Relaxed surfaces of CaCu11 (I41/amd)

Miller indices refer to the conventional cell with roughly a = 10.0 Å, c = 6.6 Å. A slab's termination, or an adsorbate's site, needn't be the most stable one. Unless it was free, the lattice is the bulk crystal's, which may come from another functional.

A (210) slab with CO added as an adsorbate (1 C, 8 Ca, 88 Cu and 1 O atoms), relaxed in RPBE with the first 49 atoms held:
98
Lattice="6.6207 0 0 0 22.8147 0 0 0 24.1459" pbc="T T F"
Cu 6.566 2.586 6.348
Cu 2.616 9.383 6.764
Cu 0.715 20.831 6.826
Cu 4.54 1.36 7.267
Cu 2.101 6.999 7.313
Cu 0.29 8.829 7.305
Cu 5.426 12.731 7.257
Cu 1.236 18.434 7.311
Cu 4.893 10.25 7.351
Cu 3.038 20.259 7.366
Cu 5.049 21.667 7.414
Ca 4.168 4.546 7.499
Cu 2.918 11.721 7.517
Ca 5.799 16.006 7.515
Cu 0.381 0.358 7.558
Cu 2.075 2.175 7.642
Cu 4.448 7.857 7.613
Cu 1.234 13.577 7.626
Cu 5.508 19.276 7.649
Cu 0.901 4.501 7.662
Cu 2.357 15.955 7.677
Cu 0.496 11.162 8.214
Cu 2.838 22.601 8.273
Cu 6.516 6.699 8.388
Cu 3.443 18.095 8.376
Cu 3.689 13.914 8.559
Cu 6.169 2.498 8.765
Cu 4.545 11.602 9.425
Cu 5.378 0.158 9.51
Cu 2.034 5.822 9.478
Cu 6.138 13.587 9.504
Cu 1.267 17.286 9.495
Cu 3.714 2.084 9.569
Cu 5.788 9.152 9.619
Ca 2.46 9.139 9.68
Cu 4.157 20.546 9.691
Ca 0.852 20.557 9.722
Cu 4.476 6.627 9.795
Cu 1.692 14.778 9.777
Cu 5.448 18.053 9.849
Cu 1.204 0.911 9.95
Cu 1.613 3.357 9.85
Cu 6.134 4.727 9.923
Cu 2.106 12.334 9.864
Cu 3.837 16.083 9.871
Cu 3.695 4.342 10.732
Cu 6.273 15.776 10.747
Cu 6.61 11.446 10.783
Cu 3.3 22.776 10.863
Cu 0.384 7.062 10.916
Cu 2.946 18.458 10.923
Cu 2.821 6.673 11.721
Cu 4.512 10.488 11.691
Cu 1.165 4.772 11.85
Cu 4.923 8.04 11.797
Cu 2.137 16.163 11.798
Cu 0.499 18.113 11.79
Cu 5.017 19.446 11.844
Cu 5.405 21.869 11.793
Ca 4.16 13.657 11.918
Cu 2.483 2.249 12.022
Ca 5.763 2.26 11.962
Cu 0.845 13.674 11.953
Cu 0.397 9.319 12.075
Cu 2.064 11.243 12.134
Cu 4.584 16.963 12.146
Cu 5.344 5.58 12.168
Cu 2.891 20.665 12.164
Cu 1.229 22.622 12.202
Cu 2.856 8.901 12.876
Cu 0.434 20.31 13.003
Cu 3.203 4.7 13.259
Cu 0.123 16.134 13.283
Cu 3.821 0.221 13.447
Cu 6.144 11.61 13.368
Cu 1.136 3.544 14.036
Cu 4.206 6.899 13.981
Cu 5.379 9.222 13.997
Cu 2.18 14.931 13.991
Cu 5.666 18.268 14.034
Ca 0.854 6.854 14.145
Cu 3.686 11.037 14.089
Ca 2.461 18.197 14.124
Cu 4.54 20.618 14.133
Cu 6.243 22.48 14.119
Cu 1.728 12.539 14.235
Cu 1.583 1.151 14.279
Cu 3.602 2.565 14.335
Cu 5.408 4.394 14.331
Cu 6.337 13.952 14.275
Cu 4.527 15.762 14.306
Cu 1.227 10.04 14.381
Cu 2.102 21.495 14.386
Cu 4.012 13.379 14.815
Cu 5.925 2.001 14.879
Cu 3.25 8.812 15.298
C 5.011 19.301 15.574
O 5.046 19.315 16.755

A (210) slab with CO added as an adsorbate (1 C, 8 Ca, 88 Cu and 1 O atoms), relaxed in RPBE with the first 49 atoms held:
98
Lattice="6.6207 0 0 0 22.8147 0 0 0 24.1459" pbc="T T F"
Cu 6.566 2.586 6.348
Cu 2.616 9.383 6.764
Cu 0.715 20.831 6.826
Cu 4.54 1.36 7.267
Cu 2.101 6.999 7.313
Cu 0.29 8.829 7.305
Cu 5.426 12.731 7.257
Cu 1.236 18.434 7.311
Cu 4.893 10.25 7.351
Cu 3.038 20.259 7.366
Cu 5.049 21.667 7.414
Ca 4.168 4.546 7.499
Cu 2.918 11.721 7.517
Ca 5.799 16.006 7.515
Cu 0.381 0.358 7.558
Cu 2.075 2.175 7.642
Cu 4.448 7.857 7.613
Cu 1.234 13.577 7.626
Cu 5.508 19.276 7.649
Cu 0.901 4.501 7.662
Cu 2.357 15.955 7.677
Cu 0.496 11.162 8.214
Cu 2.838 22.601 8.273
Cu 6.516 6.699 8.388
Cu 3.443 18.095 8.376
Cu 3.689 13.914 8.559
Cu 6.169 2.498 8.765
Cu 4.545 11.602 9.425
Cu 5.378 0.158 9.51
Cu 2.034 5.822 9.478
Cu 6.138 13.587 9.504
Cu 1.267 17.286 9.495
Cu 3.714 2.084 9.569
Cu 5.788 9.152 9.619
Ca 2.46 9.139 9.68
Cu 4.157 20.546 9.691
Ca 0.852 20.557 9.722
Cu 4.476 6.627 9.795
Cu 1.692 14.778 9.777
Cu 5.448 18.053 9.849
Cu 1.204 0.911 9.95
Cu 1.613 3.357 9.85
Cu 6.134 4.727 9.923
Cu 2.106 12.334 9.864
Cu 3.837 16.083 9.871
Cu 3.695 4.342 10.732
Cu 6.273 15.776 10.747
Cu 6.61 11.446 10.783
Cu 3.3 22.776 10.863
Cu 0.385 7.063 10.914
Cu 2.957 18.444 10.902
Cu 2.822 6.675 11.718
Cu 4.513 10.486 11.69
Cu 1.167 4.776 11.846
Cu 4.924 8.041 11.796
Cu 2.154 16.158 11.8
Cu 0.508 18.111 11.795
Cu 5.408 21.878 11.778
Ca 4.165 13.654 11.92
Cu 4.994 19.422 11.905
Cu 2.479 2.261 12.027
Ca 5.767 2.269 11.966
Cu 0.85 13.664 11.954
Cu 0.398 9.317 12.076
Cu 2.066 11.238 12.133
Cu 2.838 20.642 12.13
Cu 5.346 5.581 12.167
Cu 4.601 16.966 12.161
Cu 1.236 22.631 12.211
Cu 2.857 8.898 12.877
Cu 0.405 20.324 13.025
Cu 0.128 16.082 13.246
Cu 3.202 4.708 13.257
Cu 3.804 0.268 13.423
Cu 6.146 11.598 13.369
Cu 1.132 3.56 14.04
Cu 4.21 6.898 13.983
Cu 5.38 9.215 13.999
Cu 2.18 14.914 13.995
Cu 4.528 20.688 14.004
Ca 0.856 6.853 14.148
Cu 3.687 11.027 14.089
Ca 2.495 18.213 14.095
Cu 5.725 18.272 14.061
Cu 6.232 22.512 14.111
Cu 1.729 12.526 14.239
Cu 1.579 1.166 14.291
Cu 5.403 4.413 14.341
Cu 6.336 13.93 14.283
Cu 4.524 15.728 14.29
Cu 3.596 2.587 14.351
Cu 1.227 10.03 14.384
Cu 2.11 21.505 14.376
Cu 4.011 13.358 14.827
Cu 5.922 2.025 14.887
Cu 3.25 8.804 15.3
C 5.827 18.462 15.899
O 5.851 18.549 17.055

A (310) slab (6 Ca and 66 Cu atoms), relaxed in RPBE with the first 34 atoms held:
72
Lattice="6.6207 0 0 3.3103 16.1325 0 0 0 25.5201" pbc="T T F"
Cu 1.655 3.226 10.736
Cu 6.182 4.562 10.712
Cu 6.621 11.293 10.736
Cu 3.749 1.891 10.761
Cu 8.715 16.108 11.014
Cu 1.216 0.821 11.296
Cu 7.06 7.013 11.529
Ca 4.138 13.713 11.543
Cu 7.448 13.713 11.543
Cu 3.749 4.28 11.557
Cu 4.526 10.472 11.79
Cu 8.715 11.317 12.072
Cu 3.31 0 12.35
Cu 4.966 8.066 12.35
Cu 7.06 9.401 12.325
Cu 2.871 6.731 12.374
Cu 1.216 4.815 12.628
Cu 5.405 5.66 12.909
Cu 6.182 11.852 13.142
Cu 2.483 2.42 13.156
Ca 5.793 2.42 13.156
Cu 2.871 9.12 13.17
Cu 8.715 15.312 13.403
Cu 1.216 0.024 13.685
Cu 6.182 14.241 13.939
Cu 3.31 4.84 13.963
Cu 3.749 11.571 13.987
Cu 8.276 12.906 13.963
Cu 5.405 9.655 14.241
Cu 7.837 10.5 14.523
Cu 3.749 0.56 14.756
Cu 4.138 7.26 14.77
Ca 7.448 7.26 14.77
Cu 3.749 13.96 14.784
Cu 6.537 1.964 7.517
Ca 4.154 4.034 8.459
Cu 4.541 0.842 8.584
Cu 7.409 4.071 8.561
Cu 3.966 13.587 8.633
Cu 2.08 1.708 8.806
Cu 3.686 16.029 9.023
Cu 6.613 6.517 9.084
Cu 8.341 14.521 9.136
Cu 6.305 13.147 9.233
Cu 4.502 11.298 9.462
Cu 8.759 12.171 9.709
Cu 6.142 15.582 9.828
Cu 6.16 2.186 9.927
Ca 2.448 8.878 10.002
Cu 5.743 8.868 10.116
Cu 2.089 5.664 10.152
Cu 4.53 6.499 10.431
Cu 1.231 4.005 15.024
Cu 5.403 4.851 15.284
Cu 3.743 2.922 15.534
Cu 6.191 0.229 15.583
Cu 1.627 1.599 15.56
Cu 3.399 9.805 15.688
Cu 7.874 14.461 15.836
Cu 5.398 15.319 16.045
Cu 8.991 12.065 16.149
Ca 5.78 12.065 16.27
Cu 6.17 2.642 16.378
Cu 2.808 5.487 16.463
Cu 5.503 8.831 16.615
Cu 7.85 9.699 16.867
Cu 5.055 6.49 17.147
Cu 3.037 7.889 17.084
Cu 6.985 4.971 17.218
Cu 2.093 3.238 17.361
Cu 4.541 4.082 17.595
Cu 7.327 7.386 17.669

A (310) slab (6 Ca and 66 Cu atoms), relaxed in RPBE with the first 35 atoms held:
72
Lattice="6.6207 0 0 3.3103 16.1325 0 0 0 25.5201" pbc="T T F"
Cu 6.537 1.964 6.267
Ca 4.154 4.034 7.209
Cu 4.541 0.842 7.334
Cu 7.409 4.071 7.311
Cu 3.966 13.587 7.383
Cu 2.08 1.708 7.556
Cu 6.613 6.517 7.834
Cu 3.686 16.029 7.773
Cu 8.341 14.521 7.886
Cu 6.305 13.147 7.983
Cu 4.502 11.298 8.212
Cu 8.759 12.171 8.459
Cu 6.142 15.582 8.578
Cu 6.16 2.186 8.677
Ca 2.448 8.878 8.752
Cu 2.089 5.664 8.902
Cu 5.743 8.868 8.866
Cu 4.53 6.499 9.181
Cu 3.749 1.891 9.511
Cu 1.655 3.226 9.486
Cu 6.182 4.562 9.462
Cu 6.621 11.293 9.486
Cu 8.715 16.108 9.764
Cu 1.216 0.821 10.046
Cu 3.749 4.28 10.307
Cu 7.06 7.013 10.279
Ca 4.138 13.713 10.293
Cu 7.448 13.713 10.293
Cu 4.526 10.472 10.54
Cu 8.715 11.317 10.822
Cu 3.31 0 11.1
Cu 2.871 6.731 11.124
Cu 4.966 8.066 11.1
Cu 7.06 9.401 11.075
Cu 1.216 4.815 11.378
Cu 5.398 5.66 11.671
Cu 2.511 2.425 11.907
Ca 5.796 2.416 11.897
Cu 6.196 11.847 11.869
Cu 2.903 9.144 11.968
Cu 8.725 15.338 12.139
Cu 1.205 0.012 12.44
Cu 8.271 12.955 12.629
Cu 3.784 11.646 12.697
Cu 6.124 14.207 12.702
Cu 3.292 4.874 12.755
Cu 5.394 9.684 12.973
Cu 7.845 10.5 13.245
Cu 3.755 0.539 13.532
Cu 4.146 7.292 13.502
Ca 7.467 7.261 13.469
Cu 3.664 13.999 13.679
Cu 1.226 4.01 13.778
Cu 5.401 4.859 14.037
Cu 6.172 0.256 14.346
Cu 1.626 1.603 14.3
Cu 3.752 2.912 14.275
Cu 3.416 9.87 14.436
Cu 7.85 14.459 14.571
Cu 5.397 15.328 14.814
Cu 8.96 12.089 14.854
Ca 5.767 12.069 15.018
Cu 6.174 2.657 15.134
Cu 2.778 5.528 15.247
Cu 5.514 8.838 15.334
Cu 7.853 9.713 15.587
Cu 3.055 7.932 15.805
Cu 5.055 6.507 15.889
Cu 6.974 4.974 15.973
Cu 2.094 3.248 16.098
Cu 4.526 4.099 16.332
Cu 7.351 7.389 16.373

A (310) slab (6 Ca and 66 Cu atoms), relaxed in RPBE with the first 37 atoms held:
72
Lattice="6.6207 0 0 3.3103 16.1325 0 0 0 25.5201" pbc="T T F"
Cu 7.327 7.386 6.601
Cu 4.541 4.082 6.675
Cu 2.093 3.238 6.909
Cu 6.985 4.971 7.052
Cu 5.055 6.49 7.123
Cu 3.037 7.889 7.186
Cu 7.85 9.699 7.403
Cu 5.503 8.831 7.655
Cu 2.808 5.487 7.807
Cu 6.17 2.642 7.892
Ca 5.78 12.065 8
Cu 8.991 12.065 8.121
Cu 5.398 15.319 8.225
Cu 7.874 14.461 8.434
Cu 3.399 9.805 8.582
Cu 6.191 0.229 8.687
Cu 1.627 1.599 8.71
Cu 3.743 2.922 8.736
Cu 5.403 4.851 8.986
Cu 1.231 4.005 9.246
Cu 3.749 0.56 9.515
Cu 4.138 7.26 9.5
Ca 7.448 7.26 9.5
Cu 3.749 13.96 9.486
Cu 7.837 10.5 9.747
Cu 5.405 9.655 10.029
Cu 3.31 4.84 10.307
Cu 3.749 11.571 10.283
Cu 8.276 12.906 10.307
Cu 6.182 14.241 10.331
Cu 1.216 0.024 10.585
Cu 8.715 15.312 10.867
Cu 2.483 2.42 11.114
Ca 5.793 2.42 11.114
Cu 2.871 9.12 11.1
Cu 6.182 11.852 11.128
Cu 5.405 5.66 11.361
Cu 1.194 4.855 11.596
Cu 4.956 8.037 11.85
Cu 2.851 6.741 11.925
Cu 7.07 9.389 11.908
Cu 6.597 16.087 11.971
Cu 8.714 11.302 12.201
Cu 4.555 10.449 12.475
Cu 3.74 4.325 12.735
Ca 4.165 13.736 12.696
Cu 7.468 13.697 12.704
Cu 7.039 7.025 12.782
Cu 1.205 0.828 12.986
Cu 5.399 0.001 13.251
Cu 1.632 3.253 13.438
Cu 3.687 1.89 13.499
Cu 6.165 4.654 13.538
Cu 6.706 11.143 13.654
Cu 4.505 6.54 13.85
Cu 2.07 5.68 14.126
Cu 5.72 8.836 14.136
Cu 6.124 2.241 14.308
Ca 2.432 8.9 14.278
Cu 6.078 15.566 14.51
Cu 8.795 12.198 14.552
Cu 4.517 11.323 14.786
Cu 6.339 13.118 14.993
Cu 8.336 14.539 15.117
Cu 6.592 6.533 15.212
Cu 3.639 16.085 15.261
Cu 2.033 1.758 15.43
Cu 4.015 13.653 15.583
Cu 4.509 0.871 15.657
Cu 7.399 4.082 15.664
Ca 4.129 4.065 15.8
Cu 6.49 2.016 16.731

A (310) slab with H added as an adsorbate (6 Ca, 66 Cu and 1 H atoms), relaxed in RPBE with the first 35 atoms held:
73
Lattice="6.6207 0 0 3.3103 16.1325 0 0 0 25.5201" pbc="T T F"
Cu 6.537 1.964 6.267
Ca 4.154 4.034 7.209
Cu 4.541 0.842 7.334
Cu 7.409 4.071 7.311
Cu 3.966 13.587 7.383
Cu 2.08 1.708 7.556
Cu 6.613 6.517 7.834
Cu 3.686 16.029 7.773
Cu 8.341 14.521 7.886
Cu 6.305 13.147 7.983
Cu 4.502 11.298 8.212
Cu 8.759 12.171 8.459
Cu 6.142 15.582 8.578
Cu 6.16 2.186 8.677
Ca 2.448 8.878 8.752
Cu 2.089 5.664 8.902
Cu 5.743 8.868 8.866
Cu 4.53 6.499 9.181
Cu 3.749 1.891 9.511
Cu 1.655 3.226 9.486
Cu 6.182 4.562 9.462
Cu 6.621 11.293 9.486
Cu 8.715 16.108 9.764
Cu 1.216 0.821 10.046
Cu 3.749 4.28 10.307
Cu 7.06 7.013 10.279
Ca 4.138 13.713 10.293
Cu 7.448 13.713 10.293
Cu 4.526 10.472 10.54
Cu 8.715 11.317 10.822
Cu 3.31 0 11.1
Cu 2.871 6.731 11.124
Cu 4.966 8.066 11.1
Cu 7.06 9.401 11.075
Cu 1.216 4.815 11.378
Cu 5.395 5.662 11.671
Cu 2.519 2.419 11.901
Ca 5.794 2.414 11.889
Cu 6.186 11.856 11.884
Cu 2.91 9.136 11.965
Cu 8.705 15.326 12.157
Cu 1.194 0.009 12.421
Cu 8.288 12.952 12.596
Cu 3.767 11.624 12.724
Cu 6.164 14.234 12.702
Cu 3.289 4.87 12.753
Cu 5.4 9.679 12.982
Cu 7.862 10.506 13.224
Cu 4.147 7.291 13.5
Ca 7.462 7.252 13.466
Cu 3.757 0.505 13.554
Cu 3.702 13.983 13.608
Cu 1.219 4.011 13.772
Cu 5.395 4.851 14.032
Cu 6.173 0.249 14.331
Cu 1.622 1.605 14.272
Cu 3.755 2.891 14.266
Cu 3.417 9.9 14.462
Cu 7.852 14.434 14.647
Cu 5.353 15.348 14.804
Cu 8.919 12.099 14.903
Ca 5.808 12.073 15.027
Cu 6.176 2.646 15.127
Cu 2.767 5.518 15.244
Cu 5.495 8.82 15.337
Cu 7.833 9.667 15.551
Cu 3.045 7.922 15.786
H 7.918 13.158 15.774
Cu 5.042 6.489 15.892
Cu 6.966 4.958 15.977
Cu 2.09 3.232 16.081
Cu 4.518 4.08 16.325
Cu 7.341 7.368 16.376

A (310) slab with H added as an adsorbate (6 Ca, 66 Cu and 1 H atoms), relaxed in RPBE with the first 37 atoms held:
73
Lattice="6.6207 0 0 3.3103 16.1325 0 0 0 25.5201" pbc="T T F"
Cu 7.327 7.386 6.601
Cu 4.541 4.082 6.675
Cu 2.093 3.238 6.909
Cu 6.985 4.971 7.052
Cu 5.055 6.49 7.123
Cu 3.037 7.889 7.186
Cu 7.85 9.699 7.403
Cu 5.503 8.831 7.655
Cu 2.808 5.487 7.807
Cu 6.17 2.642 7.892
Ca 5.78 12.065 8
Cu 8.991 12.065 8.121
Cu 5.398 15.319 8.225
Cu 7.874 14.461 8.434
Cu 3.399 9.805 8.582
Cu 6.191 0.229 8.687
Cu 1.627 1.599 8.71
Cu 3.743 2.922 8.736
Cu 5.403 4.851 8.986
Cu 1.231 4.005 9.246
Cu 3.749 0.56 9.515
Cu 4.138 7.26 9.5
Ca 7.448 7.26 9.5
Cu 3.749 13.96 9.486
Cu 7.837 10.5 9.747
Cu 5.405 9.655 10.029
Cu 3.31 4.84 10.307
Cu 3.749 11.571 10.283
Cu 8.276 12.906 10.307
Cu 6.182 14.241 10.331
Cu 1.216 0.024 10.585
Cu 8.715 15.312 10.867
Cu 2.483 2.42 11.114
Ca 5.793 2.42 11.114
Cu 2.871 9.12 11.1
Cu 6.182 11.852 11.128
Cu 5.405 5.66 11.361
Cu 1.195 4.838 11.581
Cu 2.873 6.734 11.898
Cu 4.963 8.052 11.881
Cu 7.065 9.42 11.907
Cu 6.591 16.092 11.969
Cu 8.731 11.312 12.211
Cu 4.561 10.425 12.494
Cu 3.768 4.292 12.729
Cu 7.079 7.026 12.672
Cu 7.471 13.718 12.702
Ca 4.17 13.754 12.696
Cu 1.197 0.84 12.986
Cu 5.39 0.012 13.253
Cu 1.626 3.259 13.43
Cu 3.669 1.887 13.505
Cu 6.197 4.727 13.564
Cu 6.692 11.21 13.624
Cu 4.488 6.529 13.825
Cu 2.074 5.667 14.076
Cu 5.793 8.862 14.184
Cu 6.106 2.275 14.28
Ca 2.373 8.902 14.308
Cu 8.776 12.246 14.55
Cu 6.074 15.61 14.514
Cu 4.496 11.382 14.761
Cu 6.322 13.165 14.996
Cu 8.32 14.58 15.142
Cu 6.646 6.641 15.198
Cu 3.628 16.129 15.264
Cu 2.026 1.799 15.438
H 6.686 8.296 15.521
Cu 3.997 13.695 15.59
Cu 4.507 0.907 15.664
Cu 7.395 4.132 15.653
Ca 4.134 4.084 15.795
Cu 6.481 2.071 16.717

A (310) slab with H added as an adsorbate (6 Ca, 66 Cu and 1 H atoms), relaxed in RPBE with the first 37 atoms held:
73
Lattice="6.6207 0 0 3.3103 16.1325 0 0 0 25.5201" pbc="T T F"
Cu 7.327 7.386 6.601
Cu 4.541 4.082 6.675
Cu 2.093 3.238 6.909
Cu 6.985 4.971 7.052
Cu 5.055 6.49 7.123
Cu 3.037 7.889 7.186
Cu 7.85 9.699 7.403
Cu 5.503 8.831 7.655
Cu 2.808 5.487 7.807
Cu 6.17 2.642 7.892
Ca 5.78 12.065 8
Cu 8.991 12.065 8.121
Cu 5.398 15.319 8.225
Cu 7.874 14.461 8.434
Cu 3.399 9.805 8.582
Cu 6.191 0.229 8.687
Cu 1.627 1.599 8.71
Cu 3.743 2.922 8.736
Cu 5.403 4.851 8.986
Cu 1.231 4.005 9.246
Cu 3.749 0.56 9.515
Cu 4.138 7.26 9.5
Ca 7.448 7.26 9.5
Cu 3.749 13.96 9.486
Cu 7.837 10.5 9.747
Cu 5.405 9.655 10.029
Cu 3.31 4.84 10.307
Cu 3.749 11.571 10.283
Cu 8.276 12.906 10.307
Cu 6.182 14.241 10.331
Cu 1.216 0.024 10.585
Cu 8.715 15.312 10.867
Cu 2.483 2.42 11.114
Ca 5.793 2.42 11.114
Cu 2.871 9.12 11.1
Cu 6.182 11.852 11.128
Cu 5.405 5.66 11.361
Cu 1.193 4.857 11.605
Cu 4.962 8.036 11.839
Cu 7.074 9.385 11.9
Cu 2.859 6.735 11.962
Cu 6.598 16.097 11.965
Cu 8.715 11.303 12.196
Cu 4.561 10.439 12.47
Cu 3.715 4.346 12.739
Ca 4.164 13.743 12.697
Cu 7.47 13.71 12.697
Cu 7.04 7.012 12.776
Cu 1.205 0.831 12.982
Cu 5.398 0.019 13.254
Cu 1.627 3.254 13.426
Cu 3.694 1.908 13.495
Cu 6.139 4.619 13.511
Cu 6.708 11.137 13.65
Cu 4.553 6.54 13.86
Cu 5.749 8.82 14.135
Cu 2.109 5.705 14.188
Cu 6.144 2.253 14.324
Ca 2.45 8.906 14.266
Cu 8.788 12.206 14.545
Cu 6.09 15.58 14.491
Cu 4.516 11.331 14.77
Cu 6.331 13.13 14.977
Cu 8.334 14.546 15.118
Cu 6.621 6.542 15.233
Cu 3.643 16.082 15.258
Cu 2.033 1.762 15.414
Cu 4.004 13.646 15.588
Cu 4.514 0.875 15.65
Cu 7.422 4.089 15.684
Ca 4.128 4.045 15.809
H 1.448 5.691 15.89
Cu 6.497 2.024 16.733

A (310) slab with CO added as an adsorbate (1 C, 6 Ca, 66 Cu and 1 O atoms), relaxed in RPBE with the first 37 atoms held:
74
Lattice="6.6207 0 0 3.3103 16.1325 0 0 0 25.5201" pbc="T T F"
Cu 7.327 7.386 6.601
Cu 4.541 4.082 6.675
Cu 2.093 3.238 6.909
Cu 6.985 4.971 7.052
Cu 5.055 6.49 7.123
Cu 3.037 7.889 7.186
Cu 7.85 9.699 7.403
Cu 5.503 8.831 7.655
Cu 2.808 5.487 7.807
Cu 6.17 2.642 7.892
Ca 5.78 12.065 8
Cu 8.991 12.065 8.121
Cu 5.398 15.319 8.225
Cu 7.874 14.461 8.434
Cu 3.399 9.805 8.582
Cu 6.191 0.229 8.687
Cu 1.627 1.599 8.71
Cu 3.743 2.922 8.736
Cu 5.403 4.851 8.986
Cu 1.231 4.005 9.246
Cu 3.749 0.56 9.515
Cu 4.138 7.26 9.5
Ca 7.448 7.26 9.5
Cu 3.749 13.96 9.486
Cu 7.837 10.5 9.747
Cu 5.405 9.655 10.029
Cu 3.31 4.84 10.307
Cu 3.749 11.571 10.283
Cu 8.276 12.906 10.307
Cu 6.182 14.241 10.331
Cu 1.216 0.024 10.585
Cu 8.715 15.312 10.867
Cu 2.483 2.42 11.114
Ca 5.793 2.42 11.114
Cu 2.871 9.12 11.1
Cu 6.182 11.852 11.128
Cu 5.405 5.66 11.361
Cu 1.193 4.863 11.604
Cu 4.971 8.044 11.841
Cu 2.877 6.739 11.935
Cu 7.08 9.393 11.901
Cu 6.59 16.093 11.968
Cu 8.721 11.304 12.201
Cu 4.563 10.441 12.477
Cu 3.731 4.311 12.729
Ca 4.165 13.737 12.698
Cu 7.464 13.701 12.7
Cu 7.05 7.012 12.779
Cu 1.19 0.827 12.984
Cu 5.384 0.002 13.255
Cu 1.605 3.239 13.417
Cu 3.678 1.895 13.504
Cu 6.128 4.607 13.506
Cu 6.714 11.138 13.653
Cu 4.615 6.535 13.833
Cu 2.131 5.67 14.107
Cu 5.767 8.82 14.139
Cu 6.097 2.244 14.32
Ca 2.46 8.889 14.275
Cu 6.077 15.568 14.493
Cu 8.793 12.202 14.551
Cu 4.52 11.329 14.776
Cu 6.333 13.122 14.986
Cu 8.329 14.541 15.126
Cu 6.72 6.578 15.278
Cu 3.629 16.083 15.257
Cu 2.028 1.748 15.419
Cu 4.007 13.65 15.585
Cu 4.489 0.873 15.659
Cu 7.374 4.034 15.66
Ca 4.098 4.191 15.953
C 1.725 5.721 16.123
Cu 6.48 1.986 16.735
O 2.554 5.826 17.037

A (310) slab with CO added as an adsorbate (1 C, 6 Ca, 66 Cu and 1 O atoms), relaxed in RPBE with the first 37 atoms held:
74
Lattice="6.6207 0 0 3.3103 16.1325 0 0 0 25.5201" pbc="T T F"
Cu 7.327 7.386 6.601
Cu 4.541 4.082 6.675
Cu 2.093 3.238 6.909
Cu 6.985 4.971 7.052
Cu 5.055 6.49 7.123
Cu 3.037 7.889 7.186
Cu 7.85 9.699 7.403
Cu 5.503 8.831 7.655
Cu 2.808 5.487 7.807
Cu 6.17 2.642 7.892
Ca 5.78 12.065 8
Cu 8.991 12.065 8.121
Cu 5.398 15.319 8.225
Cu 7.874 14.461 8.434
Cu 3.399 9.805 8.582
Cu 6.191 0.229 8.687
Cu 1.627 1.599 8.71
Cu 3.743 2.922 8.736
Cu 5.403 4.851 8.986
Cu 1.231 4.005 9.246
Cu 3.749 0.56 9.515
Cu 4.138 7.26 9.5
Ca 7.448 7.26 9.5
Cu 3.749 13.96 9.486
Cu 7.837 10.5 9.747
Cu 5.405 9.655 10.029
Cu 3.31 4.84 10.307
Cu 3.749 11.571 10.283
Cu 8.276 12.906 10.307
Cu 6.182 14.241 10.331
Cu 1.216 0.024 10.585
Cu 8.715 15.312 10.867
Cu 2.483 2.42 11.114
Ca 5.793 2.42 11.114
Cu 2.871 9.12 11.1
Cu 6.182 11.852 11.128
Cu 5.405 5.66 11.361
Cu 1.19 4.847 11.581
Cu 4.972 8.033 11.825
Cu 2.859 6.738 11.902
Cu 7.084 9.399 11.921
Cu 6.586 16.091 11.969
Cu 8.735 11.3 12.219
Cu 4.562 10.435 12.461
Cu 3.72 4.323 12.739
Cu 7.078 7.035 12.717
Cu 7.465 13.709 12.694
Ca 4.161 13.753 12.685
Cu 1.184 0.831 12.98
Cu 5.376 0.005 13.254
Cu 1.601 3.249 13.428
Cu 3.658 1.895 13.5
Cu 6.148 4.667 13.52
Cu 6.71 11.147 13.655
Cu 4.429 6.522 13.827
Cu 1.968 5.666 14.097
Cu 5.739 8.847 14.114
Cu 6.093 2.25 14.295
Ca 2.454 8.872 14.474
Cu 8.768 12.249 14.549
Cu 6.055 15.599 14.514
Cu 4.489 11.419 14.711
Cu 6.321 13.149 14.974
Cu 8.306 14.577 15.142
Cu 6.483 6.539 15.269
Cu 3.611 16.123 15.263
Cu 2.007 1.789 15.434
C 4.816 7.652 15.477
Cu 3.998 13.701 15.579
Cu 4.482 0.897 15.662
Cu 7.349 4.104 15.653
Ca 4.094 4.077 15.804
O 4.008 8.056 16.319
Cu 6.462 2.043 16.732

A (310) slab with CO added as an adsorbate (1 C, 6 Ca, 66 Cu and 1 O atoms), relaxed in RPBE with the first 35 atoms held:
74
Lattice="6.6207 0 0 3.3103 16.1325 0 0 0 25.5201" pbc="T T F"
Cu 6.537 1.964 6.267
Ca 4.154 4.034 7.209
Cu 4.541 0.842 7.334
Cu 7.409 4.071 7.311
Cu 3.966 13.587 7.383
Cu 2.08 1.708 7.556
Cu 6.613 6.517 7.834
Cu 3.686 16.029 7.773
Cu 8.341 14.521 7.886
Cu 6.305 13.147 7.983
Cu 4.502 11.298 8.212
Cu 8.759 12.171 8.459
Cu 6.142 15.582 8.578
Cu 6.16 2.186 8.677
Ca 2.448 8.878 8.752
Cu 2.089 5.664 8.902
Cu 5.743 8.868 8.866
Cu 4.53 6.499 9.181
Cu 3.749 1.891 9.511
Cu 1.655 3.226 9.486
Cu 6.182 4.562 9.462
Cu 6.621 11.293 9.486
Cu 8.715 16.108 9.764
Cu 1.216 0.821 10.046
Cu 3.749 4.28 10.307
Cu 7.06 7.013 10.279
Ca 4.138 13.713 10.293
Cu 7.448 13.713 10.293
Cu 4.526 10.472 10.54
Cu 8.715 11.317 10.822
Cu 3.31 0 11.1
Cu 2.871 6.731 11.124
Cu 4.966 8.066 11.1
Cu 7.06 9.401 11.075
Cu 1.216 4.815 11.378
Cu 5.396 5.662 11.672
Cu 2.508 2.424 11.898
Ca 5.792 2.411 11.887
Cu 2.893 9.132 11.943
Cu 6.184 11.844 11.873
Cu 8.712 15.32 12.139
Cu 1.199 0.005 12.424
Cu 3.289 4.866 12.748
Cu 3.761 11.609 12.723
Cu 8.261 12.931 12.669
Cu 6.142 14.215 12.688
Cu 5.411 9.669 12.98
Cu 7.868 10.521 13.244
Cu 3.752 0.546 13.518
Ca 7.467 7.247 13.471
Cu 4.145 7.275 13.503
Cu 3.691 13.988 13.618
Cu 1.218 4 13.772
Cu 5.394 4.845 14.034
Cu 6.177 0.247 14.326
Cu 1.62 1.595 14.281
Cu 3.742 2.905 14.272
Cu 3.401 9.801 14.404
Cu 7.832 14.488 14.556
Cu 5.391 15.331 14.8
Cu 9.016 12.088 14.944
Ca 5.768 12.047 14.99
Cu 6.168 2.635 15.123
Cu 2.771 5.486 15.239
Cu 5.484 8.791 15.336
Cu 7.82 9.635 15.545
Cu 3.031 7.883 15.807
Cu 5.035 6.466 15.903
Cu 6.964 4.942 15.976
Cu 2.082 3.213 16.096
Cu 4.519 4.061 16.338
Cu 7.325 7.349 16.387
C 9.109 12.516 16.742
O 9.144 12.757 17.876
